Relaxed crystal structures

CsU3O9 (P6/mmm), relaxed in r2SCAN:
{"group": "P6/mmm", "cell": {"a": 8.038, "c": 4.168}, "sites": [["Cs", "1a", 0, 0, 0], ["U", "3g", 0.5, 0, 0.5], ["O", "3f", 0.5, 0, 0], ["O", "6m", 0.2067, 0.4134, 0.5]]}

RbU3O9 (P6/mmm), relaxed in r2SCAN:
{"group": "P6/mmm", "cell": {"a": 8.025, "c": 4.164}, "sites": [["Rb", "1a", 0, 0, 0], ["U", "3g", 0.5, 0, 0.5], ["O", "3f", 0.5, 0, 0], ["O", "6m", 0.2061, 0.4122, 0.5]]}

KU3O9 (P6/mmm), relaxed in r2SCAN:
{"group": "P6/mmm", "cell": {"a": 8.046, "c": 4.161}, "sites": [["K", "1a", 0, 0, 0], ["U", "3f", 0.5, 0, 0], ["O", "3g", 0.5, 0, 0.5], ["O", "6l", 0.2063, 0.4126, 0]]}

TlU3O9 (P6/mmm), relaxed in r2SCAN:
{"group": "P6/mmm", "cell": {"a": 8.023, "c": 4.158}, "sites": [["Tl", "1a", 0, 0, 0], ["U", "3g", 0.5, 0, 0.5], ["O", "3f", 0.5, 0, 0], ["O", "6m", 0.2061, 0.4122, 0.5]]}

ErTa3O9 (P21/m), relaxed in r2SCAN:
{"group": "P2_1/m", "cell": {"a": 5.214, "b": 7.42, "c": 8.215, "beta": 92.51}, "sites": [["Er", "2e", 0.0332, 0.25, 0.4345], ["Ta", "2a", 0, 0, 0], ["Ta", "4f", 0.4716, 0.0078, 0.6971], ["O", "2e", 0.1031, 0.25, 0.9776], ["O", "2e", 0.3299, 0.25, 0.6522], ["O", "2e", 0.4189, 0.25, 0.3129], ["O", "4f", 0.1451, 0.5663, 0.7832], ["O", "4f", 0.2565, 0.5445, 0.4667], ["O", "4f", 0.3281, 0.5579, 0.1189]]}

LaNb3O9 (Cmcm), relaxed in r2SCAN:
{"group": "Cmcm", "cell": {"a": 6.663, "b": 9.05, "c": 11.602}, "sites": [["La", "4c", 0, 0.2524, 0.25], ["Nb", "4a", 0, 0, 0], ["Nb", "8f", 0, 0.3743, 0.5932], ["O", "4c", 0, 0.5476, 0.25], ["O", "8f", 0, 0.169, 0.6129], ["O", "8f", 0, 0.3896, 0.0693], ["O", "16h", 0.1981, 0.1045, 0.0985]]}
